Relaxed crystal structures

Li2CdSiSe2S2 (Pmn21), relaxed in r2SCAN:
{"group": "Pmn2_1", "cell": {"a": 7.941, "b": 7.007, "c": 6.453}, "sites": [["Li", "4b", 0.2456, 0.1864, 0], ["Cd", "2a", 0, 0.3595, 0.5183], ["Si", "2a", 0, 0.6684, 0.0199], ["S", "2a", 0, 0.3794, 0.917], ["S", "2a", 0, 0.6878, 0.3502], ["Se", "4b", 0.2272, 0.8301, 0.8948]]}
